Relaxed surfaces of VTiO4 (C2/m)

Miller indices refer to the conventional cell with roughly a = 9.1 Å, b = 5.9 Å, c = 4.6 Å, beta = 91.5°. A slab's termination, or an adsorbate's site, needn't be the most stable one. Unless it was free, the lattice is the bulk crystal's, which may come from another functional.

A (20-1) slab with OH added as an adsorbate (HO97Ti24V24, net moment 23 μB), relaxed in r2SCAN+U with the first 48 atoms held:
146
Lattice="11.0096 0 0 2.6251 13.9017 0 0 0 23.5882" pbc="T T F"
O 9.358 8.007 5.97
O 4.481 11.502 5.982
O 5.73 2.707 6.123
O 3.314 4.457 6.119
O 11.878 6.213 6.093
O 8.111 0.993 6.175
O 7.086 9.638 6.206
O 13.195 13.132 6.217
V 2.015 5.388 7.017
V 8.335 8.746 7.007
V 9.269 0.16 7.126
O 0.87 3.746 7.136
O 5.632 5.293 7.139
O 3.212 7.006 7.148
V 3.491 12.221 7.055
O 10.731 12.402 7.141
O 1.842 0.022 7.193
O 5.705 0.248 7.204
O 10.454 1.786 7.164
V 6.805 1.935 7.196
O 3.265 1.994 7.158
O 8.042 3.53 7.208
V 4.459 3.624 7.191
O 9.452 5.519 7.185
O 7.06 7.259 7.208
O 11.75 8.728 7.162
O 4.602 9.001 7.168
O 9.343 10.417 7.213
O 2.173 10.701 7.165
O 6.895 12.178 7.151
V 10.689 7.056 7.419
V 5.867 10.508 7.429
Ti 3.777 0.165 7.506
Ti 1.345 1.899 7.481
Ti 9.951 3.635 7.484
Ti 7.518 5.38 7.509
Ti 5.115 7.137 7.48
Ti 2.668 8.855 7.487
Ti 11.265 10.605 7.49
Ti 8.806 12.306 7.489
O 9.336 8.026 8.504
O 4.431 11.519 8.488
O 5.539 2.863 8.586
O 3.166 4.555 8.555
O 11.724 6.329 8.559
O 8.017 1.057 8.651
O 6.746 9.882 8.708
O 12.942 13.274 8.657
O 3.748 0.174 9.279
O 1.299 1.967 9.29
O 9.948 3.656 9.291
O 7.492 5.431 9.32
O 5.093 7.147 9.285
O 2.601 8.886 9.29
O 11.22 10.599 9.314
O 8.796 12.3 9.294
Ti 3.064 4.538 10.337
Ti 9.244 8.043 10.41
Ti 13.116 13.193 10.389
Ti 7.974 1.157 10.493
O 6.059 0.924 10.609
V 2.508 1.086 10.56
O 10.012 1.256 10.589
O 3.627 2.707 10.601
O 7.528 2.98 10.598
O 1.187 4.402 10.59
O 5.133 4.803 10.573
V 6.213 6.176 10.578
O 9.823 6.209 10.619
O 2.668 6.437 10.592
O 7.381 7.864 10.557
V 3.846 7.998 10.584
O 11.309 8.254 10.614
V 12.412 9.711 10.583
O 8.873 9.934 10.575
O 2.478 11.262 10.601
V 10.043 11.547 10.586
O 11.054 12.979 10.592
V 7.56 13.214 10.582
O 3.982 13.365 10.586
Ti 5.559 2.758 10.688
V 10.995 2.754 10.657
V 8.748 4.539 10.66
O 4.947 9.606 10.669
O 6.395 11.655 10.682
Ti 6.889 9.777 10.83
Ti 4.483 11.487 10.796
Ti 11.751 6.273 10.867
O 3.726 0.222 11.886
O 1.288 1.971 11.878
O 9.961 3.685 11.892
O 7.439 5.468 11.873
O 5.106 7.134 11.899
O 2.596 8.87 11.89
O 11.199 10.596 11.886
O 8.8 12.304 11.886
O 12.947 13.27 12.539
O 8.081 1.012 12.562
O 5.559 2.852 12.568
O 3.126 4.63 12.629
O 9.198 8.149 12.611
O 4.401 11.526 12.648
O 11.788 6.318 12.676
O 6.909 9.76 12.656
V 9.383 0.096 13.737
Ti 3.774 0.198 13.655
Ti 1.329 1.924 13.659
Ti 7.526 5.387 13.659
Ti 5.099 7.13 13.688
Ti 2.643 8.852 13.682
Ti 11.244 10.609 13.693
Ti 8.794 12.338 13.677
O 7.983 3.549 13.917
V 2.251 5.199 13.936
O 9.409 5.599 13.926
O 1.834 0.021 13.955
O 5.71 0.284 13.957
V 7.039 1.782 14.01
O 10.468 1.755 13.977
O 3.268 2.029 14.018
O 0.937 3.812 13.956
O 5.595 5.297 14.038
O 3.134 6.966 14.011
O 7.018 7.313 14.024
V 8.362 8.724 13.953
O 4.545 8.982 14.04
O 9.292 10.445 14.041
O 2.16 10.722 13.98
O 6.885 12.214 14.021
O 10.739 12.434 14.023
V 4.622 3.522 14.095
Ti 9.912 3.656 14.093
O 11.732 8.74 14.059
V 5.869 10.503 14.149
V 10.766 6.993 14.195
V 3.426 12.286 14.165
O 13.229 13.114 15.022
O 8.072 1.065 15.067
O 5.673 2.761 15.115
O 3.235 4.518 15.102
O 9.359 8.002 15.1
O 11.776 6.215 15.221
O 6.932 9.741 15.15
O 4.493 11.497 15.181
O 10 3.779 15.891
H 10.557 4.417 16.35

A (20-1) slab with OH added as an adsorbate (HO97Ti24V24, net moment 23 μB), relaxed in r2SCAN+U with the first 48 atoms held:
146
Lattice="11.0096 0 0 2.6251 13.9017 0 0 0 23.5882" pbc="T T F"
O 9.358 8.007 5.97
O 4.481 11.502 5.982
O 5.73 2.707 6.123
O 3.314 4.457 6.119
O 11.878 6.213 6.093
O 8.111 0.993 6.175
O 7.086 9.638 6.206
O 13.195 13.132 6.217
V 2.015 5.388 7.017
V 8.335 8.746 7.007
V 9.269 0.16 7.126
O 0.87 3.746 7.136
O 5.632 5.293 7.139
O 3.212 7.006 7.148
V 3.491 12.221 7.055
O 10.731 12.402 7.141
O 1.842 0.022 7.193
O 5.705 0.248 7.204
O 10.454 1.786 7.164
V 6.805 1.935 7.196
O 3.265 1.994 7.158
O 8.042 3.53 7.208
V 4.459 3.624 7.191
O 9.452 5.519 7.185
O 7.06 7.259 7.208
O 11.75 8.728 7.162
O 4.602 9.001 7.168
O 9.343 10.417 7.213
O 2.173 10.701 7.165
O 6.895 12.178 7.151
V 10.689 7.056 7.419
V 5.867 10.508 7.429
Ti 3.777 0.165 7.506
Ti 1.345 1.899 7.481
Ti 9.951 3.635 7.484
Ti 7.518 5.38 7.509
Ti 5.115 7.137 7.48
Ti 2.668 8.855 7.487
Ti 11.265 10.605 7.49
Ti 8.806 12.306 7.489
O 9.336 8.026 8.504
O 4.431 11.519 8.488
O 5.539 2.863 8.586
O 3.166 4.555 8.555
O 11.724 6.329 8.559
O 8.017 1.057 8.651
O 6.746 9.882 8.708
O 12.942 13.274 8.657
O 3.738 0.166 9.279
O 1.288 1.953 9.29
O 9.916 3.664 9.313
O 7.493 5.406 9.317
O 5.091 7.134 9.285
O 2.606 8.881 9.288
O 11.229 10.612 9.315
O 8.798 12.314 9.292
Ti 3.072 4.537 10.339
Ti 13.061 13.125 10.391
Ti 7.959 0.957 10.497
O 6.058 0.93 10.6
V 2.487 1.055 10.563
O 9.997 1.251 10.592
O 3.632 2.686 10.596
V 10.984 2.708 10.65
O 7.583 3.018 10.591
O 1.193 4.366 10.56
V 8.68 4.399 10.644
O 5.142 4.789 10.573
O 9.792 6.118 10.572
V 6.224 6.183 10.559
O 2.665 6.418 10.566
O 7.348 7.846 10.571
V 3.828 7.98 10.58
O 11.312 8.227 10.573
V 12.377 9.664 10.575
O 8.877 9.965 10.567
O 2.494 11.252 10.602
V 9.941 11.404 10.575
O 11.054 13.002 10.593
V 7.545 13.198 10.581
O 3.965 13.36 10.599
Ti 5.515 2.755 10.681
Ti 9.25 7.934 10.657
O 4.931 9.596 10.667
O 6.39 11.641 10.674
Ti 11.743 6.214 10.797
Ti 6.812 9.744 10.799
Ti 4.461 11.512 10.805
O 7.483 5.414 11.828
O 3.717 0.214 11.881
O 1.278 1.964 11.868
O 9.926 3.689 11.86
O 5.086 7.116 11.876
O 2.581 8.86 11.877
O 11.203 10.598 11.859
O 8.803 12.321 11.872
O 5.559 2.851 12.544
O 9.299 8.063 12.51
O 8.068 1.028 12.561
O 3.089 4.632 12.617
O 11.752 6.316 12.583
O 6.91 9.749 12.635
O 12.966 13.281 12.556
O 4.437 11.511 12.658
Ti 7.512 5.383 13.642
V 9.375 0.111 13.733
Ti 3.764 0.195 13.652
Ti 1.315 1.928 13.656
Ti 5.089 7.117 13.67
Ti 2.629 8.856 13.671
Ti 11.226 10.62 13.674
Ti 8.803 12.349 13.667
O 7.969 3.543 13.935
O 0.909 3.814 13.946
V 2.222 5.217 13.936
O 9.381 5.581 13.912
O 1.821 0.028 13.952
O 5.698 0.302 13.951
V 7.024 1.787 14.015
O 10.452 1.772 13.982
O 3.249 2.036 14
O 5.563 5.264 13.987
O 3.105 6.965 13.998
O 6.976 7.251 13.982
V 8.266 8.788 14.009
O 11.727 8.768 14.037
O 4.531 8.97 14.019
O 9.32 10.492 14.002
O 2.167 10.739 13.961
O 6.885 12.226 14.01
O 10.749 12.466 14.001
V 4.597 3.525 14.072
Ti 9.902 3.672 14.132
V 10.701 7.038 14.074
V 5.831 10.527 14.105
V 3.395 12.293 14.173
O 13.221 13.128 15.039
O 8.06 1.072 15.071
O 5.648 2.768 15.097
O 3.208 4.522 15.089
O 11.747 6.233 15.077
O 9.334 8.009 15.05
O 6.905 9.748 15.113
O 4.476 11.502 15.175
O 9.999 3.807 15.923
H 10.554 4.461 16.362

A (20-1) slab with O added as an adsorbate (O97Ti24V24, net moment 22 μB), relaxed in r2SCAN+U with the first 48 atoms held:
145
Lattice="11.0096 0 0 2.6251 13.9017 0 0 0 23.5882" pbc="T T F"
O 9.358 8.007 5.97
O 4.481 11.502 5.982
O 5.73 2.707 6.123
O 3.314 4.457 6.119
O 11.878 6.213 6.093
O 8.111 0.993 6.175
O 7.086 9.638 6.206
O 13.195 13.132 6.217
V 2.015 5.388 7.017
V 8.335 8.746 7.007
V 9.269 0.16 7.126
O 0.87 3.746 7.136
O 5.632 5.293 7.139
O 3.212 7.006 7.148
V 3.491 12.221 7.055
O 10.731 12.402 7.141
O 1.842 0.022 7.193
O 5.705 0.248 7.204
O 10.454 1.786 7.164
V 6.805 1.935 7.196
O 3.265 1.994 7.158
O 8.042 3.53 7.208
V 4.459 3.624 7.191
O 9.452 5.519 7.185
O 7.06 7.259 7.208
O 11.75 8.728 7.162
O 4.602 9.001 7.168
O 9.343 10.417 7.213
O 2.173 10.701 7.165
O 6.895 12.178 7.151
V 10.689 7.056 7.419
V 5.867 10.508 7.429
Ti 3.777 0.165 7.506
Ti 1.345 1.899 7.481
Ti 9.951 3.635 7.484
Ti 7.518 5.38 7.509
Ti 5.115 7.137 7.48
Ti 2.668 8.855 7.487
Ti 11.265 10.605 7.49
Ti 8.806 12.306 7.489
O 9.336 8.026 8.504
O 4.431 11.519 8.488
O 5.539 2.863 8.586
O 3.166 4.555 8.555
O 11.724 6.329 8.559
O 8.017 1.057 8.651
O 6.746 9.882 8.708
O 12.942 13.274 8.657
O 3.739 0.172 9.281
O 1.298 1.959 9.291
O 9.914 3.649 9.3
O 7.488 5.409 9.314
O 5.083 7.126 9.288
O 2.608 8.875 9.288
O 11.233 10.613 9.314
O 8.8 12.315 9.292
Ti 3.095 4.541 10.34
Ti 13.06 13.122 10.391
Ti 7.966 0.956 10.501
O 9.799 6.119 10.533
O 6.061 0.927 10.602
V 2.487 1.066 10.574
O 9.998 1.235 10.589
O 3.631 2.698 10.602
O 7.575 3.015 10.581
O 1.197 4.388 10.558
V 8.69 4.386 10.641
O 5.141 4.792 10.582
V 6.24 6.187 10.565
O 2.647 6.424 10.591
O 7.337 7.845 10.552
Ti 9.242 7.939 10.632
V 3.834 7.98 10.587
O 11.313 8.228 10.557
V 12.381 9.661 10.576
O 8.879 9.964 10.554
O 2.497 11.247 10.6
V 9.944 11.405 10.573
O 11.061 12.999 10.595
V 7.548 13.203 10.581
O 3.968 13.358 10.605
V 10.974 2.697 10.654
Ti 5.528 2.753 10.676
Ti 11.73 6.2 10.721
O 4.934 9.593 10.666
O 6.393 11.641 10.674
Ti 6.809 9.748 10.791
Ti 4.461 11.516 10.801
O 9.947 3.721 11.797
O 7.503 5.41 11.832
O 3.721 0.218 11.881
O 1.269 1.981 11.886
O 5.094 7.114 11.885
O 2.583 8.854 11.882
O 11.205 10.592 11.857
O 8.808 12.318 11.867
O 5.576 2.841 12.541
O 9.261 8.062 12.471
O 8.099 1.034 12.562
O 11.635 6.371 12.586
O 6.922 9.736 12.632
O 12.98 13.267 12.562
O 3.101 4.609 12.662
O 4.441 11.492 12.656
Ti 3.78 0.192 13.657
Ti 1.316 1.926 13.682
Ti 7.506 5.34 13.652
Ti 5.109 7.117 13.677
Ti 2.629 8.837 13.678
Ti 11.225 10.605 13.672
Ti 8.816 12.349 13.665
V 9.409 0.103 13.755
O 5.721 0.292 13.943
O 1.84 0.004 13.955
V 7.066 1.79 14.018
O 3.279 2.014 14.018
O 7.956 3.575 13.966
V 2.279 5.166 14.017
O 5.589 5.251 13.98
O 9.416 5.651 14.007
O 3.102 6.944 14.012
V 10.707 6.961 14.024
O 6.985 7.256 13.994
O 11.698 8.711 14.008
V 8.267 8.779 13.982
O 4.534 8.957 14.017
O 9.32 10.478 13.988
O 2.157 10.697 13.981
O 6.898 12.211 14.008
O 10.762 12.448 13.999
O 10.513 1.72 14.06
V 4.636 3.49 14.077
O 0.97 3.807 14.054
V 5.842 10.519 14.103
V 3.42 12.286 14.172
Ti 9.946 3.657 14.443
O 9.401 8.011 14.983
O 13.236 13.09 15.047
O 8.09 1.059 15.072
O 5.678 2.736 15.106
O 3.291 4.505 15.146
O 11.757 6.256 15.06
O 6.923 9.731 15.1
O 4.495 11.479 15.171
O 9.909 3.727 16.05

A (20-1) slab with O added as an adsorbate (O97Ti24V24, net moment 22 μB), relaxed in r2SCAN+U with the first 48 atoms held:
145
Lattice="11.0096 0 0 2.6251 13.9017 0 0 0 23.5882" pbc="T T F"
O 9.358 8.007 5.97
O 4.481 11.502 5.982
O 5.73 2.707 6.123
O 3.314 4.457 6.119
O 11.878 6.213 6.093
O 8.111 0.993 6.175
O 7.086 9.638 6.206
O 13.195 13.132 6.217
V 2.015 5.388 7.017
V 8.335 8.746 7.007
V 9.269 0.16 7.126
O 0.87 3.746 7.136
O 5.632 5.293 7.139
O 3.212 7.006 7.148
V 3.491 12.221 7.055
O 10.731 12.402 7.141
O 1.842 0.022 7.193
O 5.705 0.248 7.204
O 10.454 1.786 7.164
V 6.805 1.935 7.196
O 3.265 1.994 7.158
O 8.042 3.53 7.208
V 4.459 3.624 7.191
O 9.452 5.519 7.185
O 7.06 7.259 7.208
O 11.75 8.728 7.162
O 4.602 9.001 7.168
O 9.343 10.417 7.213
O 2.173 10.701 7.165
O 6.895 12.178 7.151
V 10.689 7.056 7.419
V 5.867 10.508 7.429
Ti 3.777 0.165 7.506
Ti 1.345 1.899 7.481
Ti 9.951 3.635 7.484
Ti 7.518 5.38 7.509
Ti 5.115 7.137 7.48
Ti 2.668 8.855 7.487
Ti 11.265 10.605 7.49
Ti 8.806 12.306 7.489
O 9.336 8.026 8.504
O 4.431 11.519 8.488
O 5.539 2.863 8.586
O 3.166 4.555 8.555
O 11.724 6.329 8.559
O 8.017 1.057 8.651
O 6.746 9.882 8.708
O 12.942 13.274 8.657
O 3.731 0.172 9.283
O 1.271 1.946 9.284
O 9.973 3.614 9.315
O 7.467 5.41 9.311
O 5.096 7.141 9.289
O 2.611 8.888 9.289
O 11.235 10.629 9.319
O 8.799 12.32 9.296
Ti 3.077 4.506 10.339
Ti 7.95 1.044 10.434
Ti 13.036 13.143 10.394
O 6.055 0.908 10.624
V 2.469 1.092 10.553
O 9.977 1.267 10.618
O 3.619 2.685 10.594
O 7.555 2.94 10.61
O 1.184 4.358 10.566
V 8.711 4.487 10.578
O 5.128 4.793 10.579
O 9.821 6.134 10.564
V 6.214 6.174 10.577
O 2.677 6.41 10.581
O 7.357 7.86 10.578
V 3.834 7.976 10.586
O 11.323 8.243 10.581
V 12.384 9.668 10.581
O 8.895 9.98 10.584
O 2.496 11.273 10.614
V 9.961 11.433 10.587
O 11.053 13.022 10.629
V 7.542 13.208 10.588
O 3.956 13.371 10.616
Ti 5.576 2.762 10.703
Ti 9.248 7.948 10.655
O 4.93 9.607 10.68
O 6.384 11.65 10.683
V 10.943 2.762 10.775
Ti 11.77 6.225 10.811
Ti 6.807 9.749 10.799
Ti 4.452 11.534 10.789
O 7.483 5.405 11.836
O 3.704 0.232 11.886
O 1.211 2.004 11.87
O 10.013 3.592 11.878
O 5.095 7.114 11.889
O 2.592 8.86 11.882
O 11.22 10.61 11.875
O 8.807 12.333 11.895
O 5.525 2.877 12.539
O 9.311 8.041 12.52
O 11.722 6.297 12.587
O 6.926 9.748 12.64
O 12.946 13.323 12.573
O 8.029 1.089 12.718
O 3.056 4.614 12.663
O 4.435 11.529 12.679
Ti 3.78 0.213 13.656
Ti 1.302 1.93 13.723
Ti 7.538 5.359 13.653
Ti 5.108 7.098 13.683
Ti 2.653 8.839 13.678
Ti 11.253 10.602 13.688
Ti 8.826 12.341 13.686
V 9.465 0.05 13.856
O 1.854 0.013 13.976
O 5.747 0.341 13.983
O 3.256 2.033 14.018
O 7.911 3.484 14.04
V 2.241 5.195 14.015
O 5.572 5.248 14.004
O 9.356 5.555 14.018
O 3.128 6.962 14.015
O 6.999 7.231 13.985
V 8.291 8.767 14.005
O 11.745 8.758 14.032
O 4.565 8.969 14.016
O 9.34 10.493 13.994
O 2.201 10.725 13.976
O 6.92 12.239 14.023
O 10.51 1.7 14.143
V 7.129 1.766 14.053
V 4.621 3.512 14.091
O 0.952 3.762 14.1
V 10.701 7.012 14.092
V 5.878 10.503 14.112
O 10.78 12.465 14.057
V 3.475 12.24 14.193
Ti 9.935 3.663 14.55
O 5.66 2.714 15.097
O 3.27 4.522 15.135
O 11.787 6.229 15.066
O 9.358 8.021 15.061
O 6.944 9.736 15.126
O 13.269 13.074 15.069
O 8.058 1.071 15.189
O 4.535 11.47 15.211
O 9.89 3.701 16.155

A (20-1) slab with O added as an adsorbate (O97Ti24V24, net moment 22 μB), relaxed in r2SCAN+U with the first 48 atoms held:
145
Lattice="11.0096 0 0 2.6251 13.9017 0 0 0 23.5882" pbc="T T F"
O 9.358 8.007 5.97
O 4.481 11.502 5.982
O 5.73 2.707 6.123
O 3.314 4.457 6.119
O 11.878 6.213 6.093
O 8.111 0.993 6.175
O 7.086 9.638 6.206
O 13.195 13.132 6.217
V 2.015 5.388 7.017
V 8.335 8.746 7.007
V 9.269 0.16 7.126
O 0.87 3.746 7.136
O 5.632 5.293 7.139
O 3.212 7.006 7.148
V 3.491 12.221 7.055
O 10.731 12.402 7.141
O 1.842 0.022 7.193
O 5.705 0.248 7.204
O 10.454 1.786 7.164
V 6.805 1.935 7.196
O 3.265 1.994 7.158
O 8.042 3.53 7.208
V 4.459 3.624 7.191
O 9.452 5.519 7.185
O 7.06 7.259 7.208
O 11.75 8.728 7.162
O 4.602 9.001 7.168
O 9.343 10.417 7.213
O 2.173 10.701 7.165
O 6.895 12.178 7.151
V 10.689 7.056 7.419
V 5.867 10.508 7.429
Ti 3.777 0.165 7.506
Ti 1.345 1.899 7.481
Ti 9.951 3.635 7.484
Ti 7.518 5.38 7.509
Ti 5.115 7.137 7.48
Ti 2.668 8.855 7.487
Ti 11.265 10.605 7.49
Ti 8.806 12.306 7.489
O 9.336 8.026 8.504
O 4.431 11.519 8.488
O 5.539 2.863 8.586
O 3.166 4.555 8.555
O 11.724 6.329 8.559
O 8.017 1.057 8.651
O 6.746 9.882 8.708
O 12.942 13.274 8.657
O 3.742 0.167 9.283
O 1.289 1.941 9.291
O 9.907 3.643 9.301
O 7.489 5.406 9.315
O 5.096 7.132 9.288
O 2.609 8.881 9.289
O 11.234 10.627 9.32
O 8.808 12.316 9.296
Ti 3.072 4.527 10.34
Ti 7.971 0.968 10.435
Ti 13.047 13.132 10.393
O 1.197 4.357 10.549
O 9.786 6.116 10.545
O 6.075 0.92 10.618
V 2.488 1.066 10.578
O 9.973 1.246 10.611
O 3.627 2.685 10.594
O 7.583 3.004 10.593
V 8.693 4.393 10.646
O 5.142 4.785 10.572
V 6.227 6.166 10.57
O 2.666 6.411 10.581
O 7.351 7.852 10.571
Ti 9.24 7.912 10.648
V 3.829 7.966 10.584
O 11.31 8.234 10.573
V 12.376 9.652 10.581
O 8.887 9.971 10.576
O 2.501 11.264 10.611
V 9.936 11.385 10.585
O 11.058 13.034 10.618
V 7.552 13.199 10.59
O 3.963 13.362 10.613
Ti 5.525 2.75 10.689
V 10.983 2.716 10.665
O 4.925 9.599 10.677
O 6.39 11.642 10.679
Ti 11.745 6.201 10.803
Ti 6.789 9.739 10.798
Ti 4.45 11.527 10.796
O 9.943 3.717 11.805
O 7.499 5.398 11.838
O 3.73 0.218 11.892
O 1.256 1.961 11.897
O 5.096 7.105 11.879
O 2.587 8.854 11.877
O 11.218 10.61 11.866
O 8.82 12.326 11.889
O 5.538 2.871 12.522
O 9.302 8.039 12.511
O 11.701 6.303 12.569
O 6.924 9.744 12.634
O 12.947 13.303 12.568
O 8.029 1.093 12.69
O 3.069 4.613 12.654
O 4.442 11.52 12.675
Ti 3.789 0.208 13.666
Ti 1.31 1.917 13.696
Ti 7.537 5.362 13.665
Ti 5.1 7.092 13.676
Ti 2.65 8.832 13.676
Ti 11.259 10.607 13.685
Ti 8.831 12.336 13.686
V 9.473 0.056 13.843
O 5.758 0.334 13.978
V 7.133 1.769 14.033
O 3.275 2.02 14.015
O 7.903 3.486 14.019
V 2.239 5.174 14.01
O 5.569 5.246 14
O 9.343 5.574 14.022
O 3.125 6.958 14.006
O 6.993 7.234 13.979
V 8.288 8.766 14.001
O 11.742 8.759 14.026
O 4.563 8.965 14.008
O 9.344 10.489 13.987
O 2.201 10.723 13.972
O 6.931 12.229 14.029
O 4.492 13.897 13.978
O 10.502 1.701 14.102
V 4.626 3.506 14.08
O 0.959 3.77 14.073
V 10.698 7.014 14.087
V 5.876 10.499 14.111
O 10.782 12.462 14.054
V 3.477 12.244 14.193
Ti 9.943 3.664 14.483
O 11.791 6.228 15.049
O 5.668 2.709 15.083
O 3.273 4.512 15.129
O 9.358 8.025 15.057
O 6.942 9.73 15.122
O 13.271 13.081 15.066
O 8.063 1.073 15.165
O 4.532 11.463 15.209
O 9.895 3.691 16.09

A (20-1) slab with O added as an adsorbate (O97Ti24V24, net moment 22 μB), relaxed in r2SCAN+U with the first 48 atoms held:
145
Lattice="11.0096 0 0 2.6251 13.9017 0 0 0 23.5882" pbc="T T F"
O 9.358 8.007 5.97
O 4.481 11.502 5.982
O 5.73 2.707 6.123
O 3.314 4.457 6.119
O 11.878 6.213 6.093
O 8.111 0.993 6.175
O 7.086 9.638 6.206
O 13.195 13.132 6.217
V 2.015 5.388 7.017
V 8.335 8.746 7.007
V 9.269 0.16 7.126
O 0.87 3.746 7.136
O 5.632 5.293 7.139
O 3.212 7.006 7.148
V 3.491 12.221 7.055
O 10.731 12.402 7.141
O 1.842 0.022 7.193
O 5.705 0.248 7.204
O 10.454 1.786 7.164
V 6.805 1.935 7.196
O 3.265 1.994 7.158
O 8.042 3.53 7.208
V 4.459 3.624 7.191
O 9.452 5.519 7.185
O 7.06 7.259 7.208
O 11.75 8.728 7.162
O 4.602 9.001 7.168
O 9.343 10.417 7.213
O 2.173 10.701 7.165
O 6.895 12.178 7.151
V 10.689 7.056 7.419
V 5.867 10.508 7.429
Ti 3.777 0.165 7.506
Ti 1.345 1.899 7.481
Ti 9.951 3.635 7.484
Ti 7.518 5.38 7.509
Ti 5.115 7.137 7.48
Ti 2.668 8.855 7.487
Ti 11.265 10.605 7.49
Ti 8.806 12.306 7.489
O 9.336 8.026 8.504
O 4.431 11.519 8.488
O 5.539 2.863 8.586
O 3.166 4.555 8.555
O 11.724 6.329 8.559
O 8.017 1.057 8.651
O 6.746 9.882 8.708
O 12.942 13.274 8.657
O 3.741 0.183 9.283
O 1.275 1.958 9.291
O 9.947 3.628 9.288
O 7.477 5.415 9.312
O 5.094 7.144 9.292
O 2.619 8.889 9.287
O 11.232 10.617 9.317
O 8.799 12.317 9.297
Ti 3.11 4.533 10.341
Ti 8.021 1.118 10.432
Ti 13.086 13.254 10.396
O 6.079 0.913 10.635
V 2.491 1.098 10.566
O 9.949 1.193 10.639
O 3.629 2.707 10.601
O 7.56 2.955 10.611
O 1.212 4.426 10.581
V 8.748 4.506 10.582
O 5.146 4.81 10.587
O 9.847 6.146 10.553
V 6.244 6.196 10.572
O 2.683 6.44 10.592
O 7.357 7.854 10.57
V 3.862 8.001 10.589
Ti 9.297 8.013 10.63
O 11.331 8.243 10.566
V 12.447 9.745 10.579
O 8.873 9.968 10.572
O 2.486 11.253 10.621
V 10.019 11.503 10.587
O 11.044 12.984 10.626
V 7.568 13.225 10.59
O 3.98 13.361 10.606
Ti 5.583 2.744 10.695
Ti 11.773 6.29 10.709
O 4.952 9.612 10.675
O 6.396 11.656 10.688
V 11.007 2.844 10.757
Ti 6.886 9.751 10.793
Ti 4.498 11.511 10.774
O 3.733 0.226 11.898
O 1.281 1.956 11.93
O 10.023 3.603 11.89
O 7.498 5.409 11.852
O 5.108 7.117 11.91
O 2.605 8.849 11.893
O 11.214 10.589 11.883
O 8.815 12.318 11.909
O 5.551 2.857 12.545
O 9.292 8.05 12.491
O 11.647 6.375 12.602
O 6.948 9.73 12.648
O 12.968 13.265 12.595
O 8.054 1.071 12.733
O 3.096 4.603 12.689
O 4.432 11.508 12.672
Ti 7.525 5.331 13.645
Ti 3.809 0.189 13.666
Ti 1.346 1.897 13.715
Ti 5.126 7.096 13.69
Ti 2.658 8.815 13.686
Ti 11.257 10.578 13.689
Ti 8.844 12.32 13.693
V 9.498 0.026 13.863
O 5.781 0.316 14.002
O 3.306 2.002 14.045
O 7.953 3.492 14.034
O 5.615 5.224 14.003
O 9.43 5.592 14.018
O 3.131 6.93 14.039
V 10.731 6.932 14.026
O 7.025 7.214 14.001
V 8.312 8.745 13.983
O 11.729 8.695 14.027
O 4.574 8.942 14.027
O 9.352 10.462 14.008
O 2.196 10.674 14.005
O 6.94 12.211 14.035
O 4.514 13.881 13.994
V 7.157 1.741 14.064
O 10.537 1.68 14.146
V 4.667 3.468 14.095
O 0.988 3.776 14.107
V 2.298 5.145 14.054
V 5.901 10.479 14.118
O 10.798 12.434 14.063
V 3.5 12.223 14.187
Ti 9.975 3.625 14.519
O 9.429 7.977 15.002
O 5.713 2.696 15.115
O 11.776 6.232 15.075
O 6.966 9.703 15.126
O 13.295 13.048 15.078
O 8.087 1.059 15.203
O 3.326 4.481 15.168
O 4.554 11.438 15.203
O 9.92 3.704 16.123
